Relaxed structures: Pbcn MgNb2O6(100) on P63mc GaN(11-20)

1 cell of MgNb2O6(100) on 1 of GaN(11-20), with [001] along [0001]; the film is strained by +3.4% and −3.0% in the plane and +0.0% along its normal. The learned potential PET-MAD placed the film on the substrate, for up to three pairs of terminations. DFT then relaxed up to 6 Å on each side of the interface, with the rest of the substrate held and the rest of the film rigid, and the same atoms of each slab alone.

The interface (24 Ga, 6 Mg, 24 N, 12 Nb and 36 O atoms), relaxed in r2SCAN+rVV10:
102
Lattice="5.1828 0 0 0 5.512 0 0 0 53.76" pbc="T T F"
N 3.25 0.934 7.221
N 0.658 4.575 7.222
Ga 5.057 0.725 7.449
Ga 2.465 4.783 7.447
N 0.642 1.835 8.808
Ga 2.592 1.857 8.77
N 3.233 3.675 8.808
Ga 5.181 3.653 8.769
N 3.223 0.927 10.398
Ga 5.177 0.911 10.425
N 0.632 4.583 10.397
Ga 2.586 4.6 10.425
N 0.639 1.837 11.992
Ga 2.591 1.837 11.992
Ga 0 3.675 11.992
N 3.23 3.675 11.992
Ga 0 0.919 13.583
N 3.23 0.919 13.583
N 0.639 4.593 13.583
Ga 2.591 4.593 13.583
N 0.639 1.837 15.175
Ga 2.591 1.837 15.175
Ga 0 3.675 15.175
N 3.23 3.675 15.175
Ga 0 0.919 16.766
N 3.23 0.919 16.766
N 0.639 4.593 16.766
Ga 2.591 4.593 16.766
N 0.639 1.837 18.357
Ga 2.591 1.837 18.357
Ga 0 3.675 18.357
N 3.23 3.675 18.357
Ga 0.003 0.914 19.943
N 3.236 0.911 19.931
Ga 2.59 4.591 19.943
N 0.637 4.588 19.963
N 0.644 1.832 21.529
Ga 2.596 1.845 21.491
N 3.228 3.678 21.517
Ga 5.18 3.673 21.57
Ga 0.011 0.896 23.121
N 3.252 0.901 23.089
Ga 2.595 4.597 23.145
N 0.641 4.579 23.201
Ga 2.524 2.035 24.428
N 0.685 1.822 24.669
N 3.246 3.68 24.654
Ga 5.091 3.584 24.761
Mg 0.737 0.688 26.319
O 0.14 4.392 26.604
O 2.543 0.427 27.02
O 2.268 3.016 27.403
O 4.894 1.855 27.456
Nb 0.676 3.48 28.178
Nb 3.2 1.487 28.302
O 4.083 3.229 29.397
O 1.481 1.807 29.458
O 4.108 0.401 29.648
O 1.495 4.57 29.574
Nb 0.621 0.716 30.824
Nb 3.218 4.221 30.81
O 2.264 0.301 31.728
O 4.853 4.64 31.727
O 4.969 1.844 31.949
O 2.374 3.093 31.951
Mg 3.223 1.556 33.069
Mg 0.629 3.384 33.068
O 1.477 1.846 34.19
O 4.069 3.096 34.189
O 4.18 0.305 34.412
O 1.589 4.637 34.41
Nb 0.635 0.724 35.325
Nb 3.224 4.217 35.324
O 2.364 0.414 36.503
O 4.954 4.527 36.502
O 4.954 1.771 36.714
O 2.362 3.168 36.71
Nb 3.227 1.46 37.893
Nb 0.633 3.48 37.89
O 1.591 1.883 38.806
O 4.181 3.059 38.805
O 4.071 0.34 39.028
O 1.476 4.598 39.029
Mg 0.634 0.628 40.147
Mg 3.223 4.313 40.148
O 2.376 0.335 41.269
O 4.969 4.606 41.268
O 4.854 1.886 41.486
O 2.263 3.057 41.487
Nb 3.216 1.462 42.402
Nb 0.617 3.464 42.396
O 1.512 1.747 43.576
O 4.082 3.171 43.604
O 4.046 0.437 43.794
O 1.441 4.438 43.862
Nb 0.6 0.722 44.946
Nb 3.15 4.097 45.044
O 2.067 0.097 45.984
O 4.524 4.958 46.038
O 0.015 1.977 46.064
O 2.64 2.863 46.213
Mg 3.508 1.203 46.56

The strained slab of Pbcn MgNb2O6(100) alone (6 Mg, 12 Nb and 36 O atoms), relaxed in r2SCAN+rVV10:
54
Lattice="5.1828 0 0 0 5.512 0 0 0 33.6" pbc="T T F"
Mg 0.926 1.015 6.822
O 0.056 4.867 7.218
O 2.614 0.236 7.341
O 4.668 2.113 7.426
O 1.944 2.77 7.373
Nb 0.567 3.622 8.377
Nb 3.201 1.481 8.471
O 1.475 1.775 9.617
O 4.049 3.268 9.553
O 4.126 0.453 9.833
O 1.517 4.549 9.809
Nb 0.639 0.741 11.007
Nb 3.22 4.253 11.015
O 2.281 0.32 11.922
O 4.87 4.658 11.921
O 4.986 1.863 12.143
O 2.391 3.112 12.145
Mg 3.24 1.575 13.263
Mg 0.646 3.402 13.262
O 1.494 1.864 14.384
O 4.087 3.114 14.383
O 4.197 0.323 14.605
O 1.606 4.656 14.604
Nb 0.652 0.743 15.518
Nb 3.242 4.235 15.517
O 2.381 0.432 16.697
O 4.971 4.545 16.696
O 4.972 1.79 16.908
O 2.379 3.187 16.904
Nb 3.245 1.479 18.087
Nb 0.651 3.499 18.084
O 1.608 1.902 19
O 4.198 3.077 18.999
O 4.088 0.359 19.222
O 1.494 4.616 19.223
Mg 0.651 0.647 20.34
Mg 3.24 4.331 20.341
O 2.393 0.354 21.463
O 4.986 4.624 21.461
O 4.871 1.904 21.68
O 2.281 3.076 21.681
Nb 3.234 1.48 22.596
Nb 0.634 3.482 22.589
O 1.529 1.766 23.769
O 4.099 3.189 23.798
O 4.064 0.456 23.988
O 1.458 4.457 24.056
Nb 0.618 0.741 25.139
Nb 3.167 4.116 25.238
O 2.085 0.115 26.178
O 4.542 4.977 26.232
O 0.032 1.996 26.258
O 2.657 2.882 26.407
Mg 3.525 1.222 26.753
